Relaxed crystal structures

NiMnF6 (R-3), relaxed in r2SCAN+U+rVV10:
{"group": "R-3", "cell": {"a": 4.819, "c": 13.207}, "sites": [["Ni", "3a", 0, 0, 0], ["Mn", "3b", 0, 0, 0.5], ["F", "18f", 0.0187, 0.3686, 0.2462]]}

TlMnF4 (C2/c), relaxed in r2SCAN+U+rVV10:
{"group": "I2/a", "cell": {"a": 5.332, "b": 5.348, "c": 12.326, "beta": 91.41}, "sites": [["Mn", "4d", 0.25, 0.25, 0.25], ["Tl", "4e", 0.25, 0.7751, 0], ["F", "8f", 0.463, 0.5772, 0.292], ["F", "8f", 0.2992, 0.1461, 0.3909]]}

Mn(AsF6)F2 (C2), relaxed in r2SCAN+U+rVV10:
{"group": "I2", "cell": {"a": 6.887, "b": 5.468, "c": 6.346, "beta": 95.08}, "sites": [["Mn", "2a", 0, 0, 0], ["As", "2b", 0.5, 0.2361, 0], ["F", "4c", 0.3268, 1.0039, 0.9696], ["F", "4c", 0.9796, 0.7306, 0.7833], ["F", "4c", 0.9595, 0.2152, 0.7989], ["F", "4c", 0.6802, 0.4465, 0.0359]]}

MnTaF8 (C2), relaxed in r2SCAN+U+rVV10:
{"group": "I2", "cell": {"a": 7.03, "b": 5.481, "c": 6.68, "beta": 95.17}, "sites": [["Mn", "2a", 0, 0, 0], ["Ta", "2b", 0.5, 0.2433, 0], ["F", "4c", 0.3099, 0.988, 0.9763], ["F", "4c", 0.9747, 0.7425, 0.7904], ["F", "4c", 0.9596, 0.2156, 0.8063], ["F", "4c", 0.6939, 0.469, 0.0483]]}

MnSbF8 (P21), relaxed in r2SCAN+U+rVV10:
{"group": "P2_1", "cell": {"a": 6.768, "b": 5.352, "c": 8.711, "beta": 111.79}, "sites": [["Mn", "2a", 0.2088, 0, 0.0828], ["Sb", "2a", 0.6206, 0.4809, 0.2917], ["F", "2a", 0.9477, 0.206, 0.9567], ["F", "2a", 0.4949, 0.7727, 0.1636], ["F", "2a", 0.3917, 0.302, 0.1128], ["F", "2a", 0.2018, 0.0371, 0.2775], ["F", "2a", 0.7664, 0.4548, 0.1334], ["F", "2a", 0.4388, 0.5115, 0.4055], ["F", "2a", 0.8481, 0.6661, 0.4275], ["F", "2a", 0.7285, 0.1684, 0.3684]]}

MnSbF8 (P-1), relaxed in r2SCAN+U+rVV10:
{"group": "P-1", "cell": {"a": 11.67, "b": 4.836, "c": 5.274, "alpha": 63.91, "beta": 73.73, "gamma": 87.66}, "sites": [["Mn", "2i", 0.8752, 0.983, 0.9656], ["Sb", "2i", 0.6718, 0.2186, 0.5028], ["F", "2i", 0.5943, 0.1918, 0.2502], ["F", "2i", 0.7174, 0.652, 0.2633], ["F", "2i", 0.8214, 0.1778, 0.2343], ["F", "2i", 0.964, 0.7344, 0.2086], ["F", "2i", 0.0924, 0.2041, 0.2568], ["F", "2i", 0.223, 0.7427, 0.2766], ["F", "2i", 0.3394, 0.2044, 0.2607], ["F", "2i", 0.4601, 0.7025, 0.2557]]}
